Relaxed structures from a DFT study of Hf on In's site next to interstitial O in In2O3 (Ia-3); on the In site with 6 O at 2.13 to 2.23 Å

They can include metastable forms, forms that only their symmetry keeps from distorting, and reference structures, such as a clean host or a free molecule. Many lattices were held, and may come from another functional. Learned potentials proposed many of the starting structures, and made any amorphous part.

A supercell with the defect (1 Hf, 63 In and 97 O atoms, charge -1), relaxed in r2SCAN:
161
Lattice="0 -10.157 -10.157 0 -10.157 10.157 -10.157 0 10.157" pbc="T T T"
In -2.2 -10.15 -7.616
O -0.97 -11.57 -6.412
O -1.431 -8.806 -6.044
In -2.545 -12.352 -5.085
In -0.015 -10.144 -5.065
In -0.013 -5.078 -5.054
O -1.433 -13.896 -4.114
O -3.643 -8.789 -4.082
O -4.122 -11.594 -3.748
O -1.347 -11.132 -3.651
O -0.978 -6.497 -3.666
In -0.006 -12.697 -2.879
In -2.192 -15.246 -2.54
In -2.908 -10.206 -2.541
In -2.29 -5.151 -2.492
In -5.079 -12.72 -2.196
O -3.513 -6.574 -1.459
O -3.736 -14.295 -1.439
O -6.448 -11.168 -1.427
O -1.419 -9.169 -1.409
O -0.968 -13.815 -1.343
O -4.171 -8.936 -1.31
O -0.984 -3.737 -1.338
O -1.425 -16.579 -0.968
O -3.666 -11.571 -0.964
O -1.139 -6.593 -0.68
Hf -2.669 -7.875 -0.16
In -4.943 -5.203 -0.14
In -2.531 -13.061 -0.002
In -7.637 -12.371 -0.014
In -5.112 -10.229 0.031
In -0.022 -10.137 0.009
In -2.543 -2.865 -0.006
O -3.637 -16.576 0.937
O -1.424 -11.5 0.966
O -6.516 -8.839 0.999
O -1.428 -1.333 0.972
O -3.561 -6.475 1.118
O -0.963 -18.886 1.345
O -4.109 -13.812 1.321
O -6.076 -11.61 1.348
O -3.719 -9.144 1.349
O -1.037 -8.695 1.305
O -4.103 -3.699 1.311
O -1.332 -14.273 1.423
O -8.825 -11.13 1.425
O -6.37 -6.056 1.399
O -1.325 -4.083 1.445
In -5.086 -7.617 2.228
In -0.001 -2.534 2.211
In -2.882 -15.238 2.524
In -7.294 -10.16 2.55
In -2.202 -10.129 2.514
In -2.864 -5.063 2.562
In -5.065 -12.683 2.868
In -10.155 -7.61 2.888
In -0.004 -7.627 2.864
In -5.073 -2.554 2.854
O -6.428 -14.236 3.622
O -3.741 -11.088 3.629
O -4.117 -16.655 3.656
O -1.33 -16.197 3.658
O -9.187 -13.809 3.747
O -0.973 -11.57 3.727
O -8.827 -9.187 3.667
O -1.328 -6.045 3.662
O -6.415 -4.112 3.652
O -3.742 -0.962 3.654
O -6.056 -8.731 3.753
O -4.118 -6.507 3.779
O -3.65 -13.856 4.057
O -6.506 -11.488 4.106
O -1.421 -8.813 4.105
O -8.732 -6.416 4.118
O -3.658 -3.729 4.105
In -5.116 -15.21 5.008
In -5.084 -20.291 5.095
In -2.549 -17.409 5.055
In -10.152 -15.242 5.085
In -7.629 -13.023 5.077
In -2.535 -12.356 5.071
In -5.079 -10.153 5.077
In -7.624 -7.958 5.089
In -2.535 -7.276 5.079
In -5.077 -5.08 5.08
In -7.624 -2.881 5.072
O -8.744 -11.487 6.049
O -3.653 -8.815 6.045
O -6.501 -6.423 6.047
O -6.477 -16.559 6.054
O -1.43 -13.892 6.051
O -3.706 -16.07 6.244
O -6.079 -13.783 6.393
O -4.113 -11.57 6.401
O -9.195 -8.727 6.433
O -0.971 -6.51 6.421
O -6.045 -3.657 6.411
O -6.401 -19.326 6.522
O -8.832 -14.259 6.507
O -1.344 -11.123 6.501
O -6.425 -9.191 6.509
O -3.735 -6.047 6.505
O -8.809 -4.113 6.501
In -4.951 -17.669 7.34
In -0.027 -12.728 7.281
In -5.071 -7.617 7.271
In -7.294 -15.236 7.616
In -7.97 -10.157 7.625
In -2.881 -10.153 7.614
In -7.258 -5.08 7.611
In -5.109 -12.666 7.94
In -10.154 -17.779 7.961
In -10.119 -7.602 7.995
O -8.859 -16.201 8.727
O -3.742 -14.098 8.686
O -6.432 -11.119 8.737
O -1.337 -9.186 8.731
O -8.751 -6.032 8.744
O -6.18 -16.7 8.805
O -9.204 -11.575 8.821
O -4.108 -8.721 8.811
O -6.025 -6.515 8.814
O -9.218 -1.446 8.815
O -8.734 -18.991 9.192
O -6.492 -13.919 9.175
O -3.645 -11.442 9.194
O -8.733 -8.825 9.201
O -6.5 -3.752 9.189
In -2.536 -7.963 10.148
In -5.067 -5.089 10.147
In -7.628 -17.448 10.169
In -10.155 -15.24 10.156
In -7.61 -12.377 10.15
In -5.076 -10.154 10.154
In -0.005 -10.161 10.154
In -7.6 -7.273 10.158
In -10.102 -5.067 10.198
O -8.731 -13.9 11.128
O -6.501 -8.825 11.121
O -8.711 -3.736 11.154
O -9.175 -16.661 11.507
O -6.046 -11.585 11.492
O -9.123 -6.515 11.543
O -8.815 -11.124 11.575
O -3.732 -9.189 11.576
O -6.399 -6.044 11.577
In -5.076 -7.626 12.33
In -10.152 -12.694 12.357
In -7.931 -15.243 12.683
In -7.275 -10.162 12.702
In -7.947 -5.096 12.715
O -8.813 -9.185 13.814
O -9.185 -13.82 13.889
O -6.045 -8.734 13.889
O -6.495 -11.504 14.263
O -8.724 -6.424 14.295
In -10.155 -10.158 15.235
In -7.591 -7.955 15.264
O -8.74 -11.507 16.209
O -9.189 -8.738 16.579
In -7.951 -10.159 17.766
